Relaxed structures from a DFT study of interstitial Cl at the 30° Shockley partial in Ge (Fd-3m)

They can include metastable forms and reference structures, such as a clean host or a free molecule. Learned potentials proposed many of the starting structures, and made any amorphous part.

The defect in the dipole's cell (ClGe576, net moment 0.8 μB), relaxed in r2SCAN:
577
Lattice="21.4749 -19.7064 0.976 20.3655 19.7064 -0.8394 0 0 16.0607" pbc="T T T"
Ge 12.522 9.418 -0.326
Ge 28.772 10.256 -0.285
Ge 17.226 6.141 -0.157
Ge 26.49 6.971 -0.203
Ge 26.472 9.42 -0.203
Ge 14.863 10.226 -0.196
Ge 14.903 12.694 -0.159
Ge 17.277 3.684 -0.093
Ge 24.186 6.145 -0.145
Ge 19.546 6.959 -0.133
Ge 19.531 9.416 -0.139
Ge 21.848 10.237 -0.141
Ge 21.86 12.695 -0.105
Ge 17.238 13.516 -0.101
Ge 24.173 13.518 -0.139
Ge 24.212 15.974 -0.067
Ge 17.302 15.976 -0.014
Ge 19.637 16.811 -0.005
Ge 15.196 0.403 0.073
Ge 12.932 -0.431 0.158
Ge 12.968 -2.9 0.289
Ge 26.876 -2.839 0.272
Ge 29.324 -6.947 0.435
Ge 10.748 -6.3 0.46
Ge 10.741 -3.894 0.461
Ge 8.412 -7.02 0.584
Ge 31.705 -6.209 0.576
Ge 6.146 -2.892 0.707
Ge 6.202 -0.408 0.881
Ge 3.946 0.431 0.981
Ge 32.025 -3.824 1.107
Ge 34.308 -2.886 1.109
Ge 41.293 -0.422 1.119
Ge 39.006 0.417 1.184
Ge 4.231 2.888 1.202
Ge 6.599 3.687 1.28
Ge 34.3 -0.398 1.403
Ge 6.647 6.154 1.369
Ge 34.564 3.766 1.498
Ge 34.583 6.206 1.537
Ge 8.997 6.936 1.584
Ge 32.262 2.987 1.698
Ge 29.957 7.011 1.659
Ge 29.944 9.45 1.689
Ge 11.367 10.225 1.677
Ge 9.598 -0.652 1.797
Ge 11.434 2.808 1.756
Ge 13.753 3.667 1.837
Ge 27.707 3.7 1.825
Ge 13.713 6.132 1.754
Ge 27.666 6.157 1.784
Ge 16.042 6.952 1.836
Ge 16.038 9.415 1.825
Ge 25.314 10.234 1.815
Ge 25.316 12.682 1.847
Ge 18.455 2.861 1.936
Ge 25.412 2.873 1.906
Ge 20.765 3.683 1.934
Ge 20.712 6.138 1.882
Ge 23.023 6.96 1.865
Ge 23.004 9.413 1.86
Ge 18.364 10.235 1.867
Ge 18.389 12.696 1.908
Ge 20.711 13.52 1.916
Ge 23.24 -0.415 2.041
Ge 30.115 -0.406 1.965
Ge 25.537 0.418 1.995
Ge 20.766 15.979 1.997
Ge 23.084 16.812 1.966
Ge 16.282 -0.421 2.132
Ge 11.747 0.383 2.139
Ge 18.58 0.408 2.084
Ge 18.76 -16.816 2.195
Ge 21.083 -15.986 2.173
Ge 21.135 -13.528 2.247
Ge 21.059 -3.692 2.199
Ge 16.416 -2.876 2.222
Ge 23.369 -2.869 2.2
Ge 16.524 -12.688 2.306
Ge 23.462 -12.71 2.263
Ge 16.523 -10.238 2.331
Ge 23.477 -10.249 2.293
Ge 18.834 -9.421 2.29
Ge 25.807 -9.437 2.343
Ge 18.81 -6.966 2.276
Ge 25.793 -6.973 2.319
Ge 14.171 -6.165 2.347
Ge 21.122 -6.147 2.263
Ge 14.125 -3.712 2.293
Ge 28.085 -3.697 2.316
Ge 28.124 -6.158 2.416
Ge 9.583 -3.008 2.436
Ge 32.256 0.63 2.354
Ge 30.498 -10.284 2.519
Ge 11.896 -9.459 2.454
Ge 11.881 -7.021 2.479
Ge 32.886 -7.006 2.642
Ge 7.257 -6.214 2.612
Ge 30.387 -2.812 2.566
Ge 7.279 -3.776 2.659
Ge 35.239 -6.201 2.839
Ge 7.575 0.376 2.805
Ge 37.732 -2.898 3.035
Ge 2.831 -0.423 2.982
Ge 0.547 0.418 3.047
Ge 35.427 -3.751 3.059
Ge 37.915 -0.431 3.203
Ge 35.66 0.41 3.305
Ge 7.798 2.825 3.269
Ge 35.705 2.893 3.455
Ge 10.176 6.075 3.63
Ge 33.428 7.012 3.563
Ge 10.17 3.58 3.692
Ge 31.099 3.879 3.668
Ge 31.092 6.288 3.677
Ge 12.516 6.918 3.743
Ge 12.532 9.396 3.713
Ge 28.788 10.24 3.727
Ge 28.867 2.89 3.827
Ge 26.502 6.972 3.801
Ge 26.478 9.423 3.806
Ge 14.869 10.215 3.833
Ge 28.899 0.416 3.938
Ge 14.947 2.852 3.888
Ge 21.944 2.865 3.948
Ge 17.268 3.676 3.923
Ge 24.245 3.69 3.913
Ge 17.218 6.135 3.861
Ge 24.197 6.145 3.866
Ge 19.539 6.956 3.882
Ge 19.529 9.415 3.875
Ge 21.847 10.238 3.872
Ge 14.905 12.681 3.883
Ge 21.867 12.697 3.909
Ge 17.239 13.509 3.931
Ge 24.182 13.522 3.872
Ge 24.231 15.979 3.943
Ge 26.634 -0.412 4.046
Ge 22.082 0.411 4.047
Ge 19.658 16.808 4.044
Ge 19.786 -0.414 4.079
Ge 15.068 0.4 4.12
Ge 17.345 15.967 4.058
Ge 22.216 -16.816 4.173
Ge 17.64 -15.976 4.231
Ge 24.556 -15.988 4.195
Ge 17.587 -3.697 4.227
Ge 24.549 -3.696 4.229
Ge 19.887 -2.869 4.194
Ge 12.761 -0.457 4.236
Ge 17.671 -13.52 4.294
Ge 24.617 -13.527 4.274
Ge 19.986 -12.701 4.265
Ge 26.957 -12.718 4.342
Ge 19.991 -10.243 4.294
Ge 15.366 -9.423 4.348
Ge 22.311 -9.427 4.297
Ge 15.343 -6.973 4.341
Ge 22.288 -6.969 4.28
Ge 17.648 -6.15 4.285
Ge 24.609 -6.154 4.308
Ge 12.969 -2.903 4.31
Ge 26.862 -2.86 4.269
Ge 13.067 -10.264 4.429
Ge 26.984 -10.248 4.365
Ge 29.339 -6.958 4.448
Ge 29.326 -9.44 4.496
Ge 10.7 -6.171 4.484
Ge 10.682 -3.709 4.493
Ge 8.408 -7.019 4.599
Ge 31.682 -6.115 4.577
Ge 31.719 -3.621 4.569
Ge 6.189 -2.922 4.712
Ge 6.399 -0.456 4.827
Ge 4.096 0.409 4.947
Ge 32.315 0.632 4.915
Ge 34.116 -2.861 4.951
Ge 41.241 -0.424 5.189
Ge 4.251 2.878 5.206
Ge 34.458 -0.418 5.275
Ge 38.959 0.421 5.267
Ge 6.612 3.677 5.276
Ge 6.655 6.147 5.374
Ge 34.585 3.78 5.478
Ge 34.591 6.216 5.546
Ge 32.29 2.989 5.579
Ge 9.002 6.934 5.596
Ge 29.951 7.021 5.721
Ge 29.942 9.457 5.729
Ge 11.352 10.256 5.679
Ge 11.402 2.79 5.789
Ge 27.696 3.713 5.828
Ge 13.705 6.112 5.783
Ge 27.657 6.166 5.803
Ge 16.04 9.401 5.848
Ge 25.31 10.236 5.823
Ge 30.252 -0.366 5.871
Ge 18.458 2.863 5.947
Ge 25.406 2.874 5.926
Ge 13.736 3.643 5.862
Ge 20.765 3.685 5.943
Ge 20.712 6.14 5.892
Ge 16.037 6.938 5.858
Ge 23.023 6.96 5.872
Ge 23.002 9.413 5.872
Ge 18.368 10.225 5.887
Ge 18.397 12.685 5.928
Ge 25.31 12.682 5.865
Ge 20.72 13.515 5.932
Ge 25.503 0.419 6.049
Ge 20.795 15.973 6.024
Ge 23.109 16.811 5.984
Ge 16.316 -0.422 6.095
Ge 23.214 -0.415 6.086
Ge 18.603 0.409 6.062
Ge 18.758 -16.812 6.224
Ge 21.081 -15.982 6.198
Ge 21.052 -3.692 6.213
Ge 16.419 -2.878 6.226
Ge 23.359 -2.869 6.21
Ge 21.133 -13.524 6.267
Ge 16.531 -12.682 6.315
Ge 23.459 -12.702 6.282
Ge 16.525 -10.233 6.346
Ge 23.479 -10.241 6.308
Ge 18.836 -9.418 6.307
Ge 18.807 -6.965 6.296
Ge 25.803 -6.961 6.33
Ge 21.118 -6.147 6.28
Ge 14.13 -3.715 6.312
Ge 28.1 -3.662 6.308
Ge 11.572 0.357 6.263
Ge 11.896 -9.462 6.44
Ge 25.809 -9.427 6.359
Ge 11.886 -7.026 6.442
Ge 14.178 -6.168 6.354
Ge 28.135 -6.133 6.414
Ge 30.428 -2.787 6.425
Ge 30.497 -10.287 6.532
Ge 32.854 -6.966 6.623
Ge 7.25 -6.219 6.632
Ge 9.55 -2.997 6.585
Ge 7.256 -3.784 6.708
Ge 35.196 -6.167 6.842
Ge 2.903 -0.421 6.946
Ge 7.388 0.413 6.931
Ge 35.252 -3.696 6.972
Ge 37.61 -2.887 7.016
Ge 0.618 0.42 7.024
Ge 9.526 -0.646 7.262
Ge 37.752 -0.415 7.254
Ge 7.761 2.846 7.303
Ge 35.452 0.453 7.37
Ge 35.657 2.919 7.474
Ge 10.166 6.08 7.649
Ge 33.432 7.018 7.576
Ge 10.15 3.587 7.716
Ge 31.15 3.715 7.661
Ge 31.136 6.175 7.68
Ge 12.522 9.412 7.711
Ge 28.771 10.259 7.741
Ge 28.858 2.915 7.829
Ge 12.506 6.93 7.756
Ge 26.48 6.989 7.805
Ge 26.468 9.432 7.816
Ge 14.86 10.228 7.837
Ge 29.053 0.468 7.879
Ge 14.964 2.849 7.903
Ge 17.278 3.681 7.939
Ge 24.23 3.695 7.922
Ge 17.228 6.138 7.878
Ge 24.182 6.149 7.879
Ge 19.548 6.956 7.899
Ge 19.534 9.413 7.895
Ge 21.851 10.235 7.891
Ge 14.892 12.698 7.87
Ge 21.863 12.692 7.93
Ge 17.23 13.516 7.931
Ge 24.176 13.516 7.894
Ge 26.75 -0.401 8.023
Ge 21.93 2.866 7.961
Ge 17.294 15.977 8.026
Ge 24.22 15.972 7.973
Ge 19.632 16.81 8.035
Ge 19.729 -0.416 8.102
Ge 15.196 0.402 8.104
Ge 22.022 0.411 8.064
Ge 22.235 -16.815 8.184
Ge 17.615 -15.98 8.25
Ge 24.572 -15.989 8.201
Ge 17.574 -3.694 8.243
Ge 24.547 -3.687 8.232
Ge 19.872 -2.87 8.206
Ge 12.932 -0.43 8.188
Ge 17.66 -13.522 8.312
Ge 24.624 -13.528 8.282
Ge 19.979 -12.703 8.283
Ge 19.991 -10.244 8.31
Ge 22.311 -9.425 8.312
Ge 22.292 -6.966 8.293
Ge 17.637 -6.149 8.302
Ge 24.613 -6.147 8.317
Ge 12.969 -2.9 8.319
Ge 26.863 -2.854 8.258
Ge 26.964 -12.724 8.352
Ge 26.986 -10.252 8.376
Ge 13.05 -10.243 8.445
Ge 15.361 -9.427 8.365
Ge 15.332 -6.977 8.359
Ge 29.323 -9.435 8.506
Ge 29.33 -6.95 8.451
Ge 10.749 -6.3 8.49
Ge 10.742 -3.894 8.491
Ge 31.687 -3.593 8.459
Ge 8.413 -7.018 8.613
Ge 31.665 -6.09 8.573
Ge 6.152 -2.894 8.742
Ge 6.204 -0.409 8.915
Ge 34.048 -2.834 8.962
Ge 3.948 0.43 9.016
Ge 41.294 -0.424 9.156
Ge 39.007 0.418 9.221
Ge 4.231 2.887 9.234
Ge 6.598 3.687 9.312
Ge 34.273 -0.381 9.386
Ge 6.646 6.153 9.399
Ge 34.563 3.776 9.522
Ge 34.584 6.214 9.566
Ge 8.995 6.937 9.615
Ge 32.253 3.021 9.716
Ge 29.954 7.024 9.684
Ge 29.944 9.46 9.717
Ge 11.348 10.262 9.685
Ge 9.599 -0.653 9.829
Ge 11.434 2.808 9.789
Ge 27.672 3.767 9.813
Ge 13.714 6.131 9.788
Ge 27.649 6.204 9.796
Ge 25.316 10.232 9.845
Ge 25.399 2.883 9.925
Ge 13.753 3.666 9.871
Ge 20.713 6.137 9.914
Ge 16.042 6.954 9.869
Ge 23.024 6.959 9.895
Ge 16.037 9.417 9.855
Ge 23.006 9.412 9.892
Ge 18.364 10.235 9.899
Ge 18.386 12.697 9.936
Ge 25.319 12.68 9.879
Ge 20.709 13.519 9.947
Ge 30.08 -0.358 9.963
Ge 25.507 0.425 9.993
Ge 18.456 2.86 9.968
Ge 20.766 3.682 9.965
Ge 20.761 15.978 10.032
Ge 23.082 16.81 10.001
Ge 23.218 -0.411 10.058
Ge 18.58 0.407 10.115
Ge 18.762 -16.815 10.228
Ge 21.085 -15.985 10.205
Ge 21.044 -3.691 10.221
Ge 23.346 -2.865 10.207
Ge 16.282 -0.421 10.164
Ge 11.748 0.383 10.171
Ge 21.135 -13.527 10.278
Ge 16.525 -12.683 10.336
Ge 23.462 -12.709 10.294
Ge 23.477 -10.248 10.322
Ge 18.835 -9.419 10.32
Ge 18.809 -6.965 10.306
Ge 25.79 -6.969 10.342
Ge 21.121 -6.146 10.291
Ge 14.127 -3.71 10.324
Ge 28.057 -3.678 10.302
Ge 16.418 -2.876 10.253
Ge 30.368 -2.798 10.319
Ge 32.237 0.664 10.335
Ge 16.524 -10.235 10.361
Ge 25.805 -9.434 10.37
Ge 14.173 -6.163 10.377
Ge 28.116 -6.143 10.42
Ge 30.494 -10.283 10.542
Ge 11.897 -9.455 10.484
Ge 11.883 -7.018 10.51
Ge 9.587 -3.009 10.468
Ge 32.85 -6.958 10.614
Ge 7.26 -6.216 10.643
Ge 7.285 -3.778 10.693
Ge 35.197 -6.168 10.84
Ge 7.577 0.376 10.836
Ge 35.244 -3.704 10.952
Ge 37.612 -2.895 11.017
Ge 2.831 -0.424 11.016
Ge 0.546 0.418 11.08
Ge 37.884 -0.435 11.222
Ge 35.624 0.402 11.323
Ge 7.799 2.825 11.299
Ge 35.691 2.888 11.479
Ge 33.43 7.019 11.593
Ge 10.169 3.582 11.724
Ge 31.094 3.908 11.689
Ge 10.176 6.078 11.658
Ge 31.091 6.31 11.704
Ge 12.522 9.418 11.72
Ge 28.79 0.574 11.824
Ge 28.824 3.007 11.809
Ge 12.511 6.934 11.767
Ge 26.501 6.978 11.837
Ge 26.479 9.426 11.842
Ge 28.79 10.24 11.76
Ge 14.949 2.851 11.921
Ge 24.244 3.692 11.941
Ge 17.22 6.136 11.891
Ge 24.196 6.147 11.897
Ge 19.541 6.956 11.914
Ge 19.53 9.415 11.906
Ge 14.858 10.235 11.851
Ge 21.849 10.237 11.904
Ge 14.887 12.707 11.881
Ge 21.867 12.695 11.939
Ge 17.225 13.518 11.949
Ge 24.184 13.518 11.905
Ge 26.589 -0.388 12.048
Ge 21.944 2.865 11.98
Ge 17.27 3.677 11.956
Ge 17.275 15.978 12.045
Ge 24.233 15.976 11.974
Ge 19.785 -0.414 12.111
Ge 22.08 0.411 12.077
Ge 19.611 16.81 12.055
Ge 22.216 -16.817 12.205
Ge 24.556 -15.988 12.226
Ge 24.508 -3.692 12.236
Ge 19.89 -2.868 12.227
Ge 26.806 -2.846 12.24
Ge 15.07 0.4 12.154
Ge 17.63 -15.98 12.258
Ge 17.668 -13.523 12.324
Ge 24.616 -13.527 12.304
Ge 19.984 -12.702 12.295
Ge 19.99 -10.244 12.325
Ge 22.31 -9.427 12.326
Ge 22.287 -6.968 12.31
Ge 24.608 -6.151 12.333
Ge 17.65 -6.149 12.316
Ge 17.59 -3.696 12.26
Ge 31.702 -3.616 12.321
Ge 12.972 -2.903 12.343
Ge 12.764 -0.457 12.268
Ge 26.955 -12.718 12.372
Ge 26.98 -10.249 12.392
Ge 15.368 -9.419 12.379
Ge 15.345 -6.97 12.372
Ge 13.069 -10.258 12.46
Ge 29.32 -9.44 12.519
Ge 29.322 -6.957 12.452
Ge 10.702 -6.171 12.516
Ge 10.685 -3.709 12.526
Ge 8.41 -7.02 12.632
Ge 31.653 -6.101 12.568
Ge 6.19 -2.923 12.743
Ge 6.4 -0.457 12.858
Ge 32.282 0.655 12.883
Ge 34.063 -2.852 12.956
Ge 4.099 0.41 12.977
Ge 41.226 -0.424 13.214
Ge 4.253 2.879 13.236
Ge 34.408 -0.417 13.297
Ge 38.939 0.415 13.288
Ge 6.614 3.679 13.306
Ge 6.656 6.149 13.403
Ge 34.577 3.775 13.505
Ge 32.277 2.995 13.597
Ge 34.588 6.213 13.576
Ge 9.002 6.937 13.624
Ge 30.092 -0.158 13.715
Ge 11.348 10.269 13.696
Ge 30.076 -2.587 13.769
Ge 11.403 2.791 13.817
Ge 13.703 6.119 13.805
Ge 27.657 6.171 13.844
Ge 29.953 7.02 13.758
Ge 29.944 9.457 13.764
Ge 13.736 3.649 13.89
Ge 27.694 3.72 13.871
Ge 20.715 6.139 13.925
Ge 16.035 6.946 13.883
Ge 23.026 6.959 13.907
Ge 16.035 9.411 13.865
Ge 23.004 9.412 13.905
Ge 18.364 10.231 13.912
Ge 25.313 10.23 13.862
Ge 18.39 12.692 13.946
Ge 25.311 12.678 13.899
Ge 18.461 2.862 13.979
Ge 25.404 2.881 13.958
Ge 20.77 3.684 13.978
Ge 20.715 13.518 13.956
Ge 20.774 15.976 14.032
Ge 23.096 16.812 14.003
Ge 16.32 -0.423 14.129
Ge 23.211 -0.414 14.119
Ge 18.608 0.409 14.098
Ge 25.497 0.425 14.077
Ge 21.074 -15.984 14.227
Ge 21.058 -3.691 14.249
Ge 23.367 -2.868 14.247
Ge 18.748 -16.817 14.251
Ge 21.13 -13.525 14.297
Ge 16.528 -12.684 14.345
Ge 23.457 -12.703 14.312
Ge 23.477 -10.242 14.339
Ge 18.835 -9.419 14.338
Ge 18.808 -6.965 14.327
Ge 21.12 -6.147 14.312
Ge 14.133 -3.715 14.345
Ge 27.958 -3.68 14.31
Ge 16.423 -2.877 14.26
Ge 11.573 0.357 14.293
Ge 16.524 -10.234 14.376
Ge 25.809 -9.429 14.388
Ge 25.799 -6.962 14.362
Ge 14.178 -6.167 14.386
Ge 28.139 -6.146 14.433
Ge 11.897 -9.462 14.472
Ge 11.887 -7.026 14.474
Ge 30.495 -10.281 14.556
Ge 32.866 -6.945 14.615
Ge 9.55 -2.998 14.616
Ge 7.25 -6.221 14.664
Ge 7.257 -3.785 14.739
Ge 35.209 -6.167 14.869
Ge 35.228 -3.703 14.993
Ge 37.59 -2.886 15.04
Ge 2.9 -0.421 14.971
Ge 0.614 0.42 15.047
Ge 7.389 0.414 14.96
Ge 9.527 -0.646 15.291
Ge 37.734 -0.416 15.279
Ge 7.763 2.848 15.332
Ge 35.422 0.432 15.403
Cl 31.679 -2.251 15.469
Ge 35.641 2.904 15.506
Ge 33.431 7.011 15.608
Ge 10.152 3.589 15.744
Ge 31.158 3.694 15.7
Ge 10.167 6.082 15.677
Ge 31.139 6.16 15.715
Ge 12.506 6.934 15.78
Ge 29.054 0.432 15.918
Ge 14.964 2.851 15.93
Ge 28.868 2.889 15.867
Ge 21.937 2.863 15.997
Ge 24.238 3.692 15.963
Ge 19.738 -0.417 16.139
Ge 26.743 -0.393 16.059
Ge 22.035 0.408 16.108
Ge 22.233 -16.815 16.211
Ge 24.571 -15.989 16.229
Ge 19.881 -2.871 16.244
Ge 17.603 -15.99 16.278
Ge 17.655 -13.529 16.341
Ge 24.624 -13.527 16.312
Ge 19.975 -12.707 16.313
Ge 19.99 -10.247 16.341
Ge 22.311 -9.427 16.344
Ge 22.294 -6.967 16.325
Ge 17.637 -6.15 16.333
Ge 17.581 -3.694 16.277
Ge 24.558 -3.689 16.278
Ge 26.966 -12.723 16.381
Ge 26.987 -10.25 16.408
Ge 15.36 -9.429 16.396
Ge 15.332 -6.979 16.39
Ge 24.618 -6.149 16.353
Ge 13.05 -10.247 16.476
Ge 29.328 -9.437 16.536
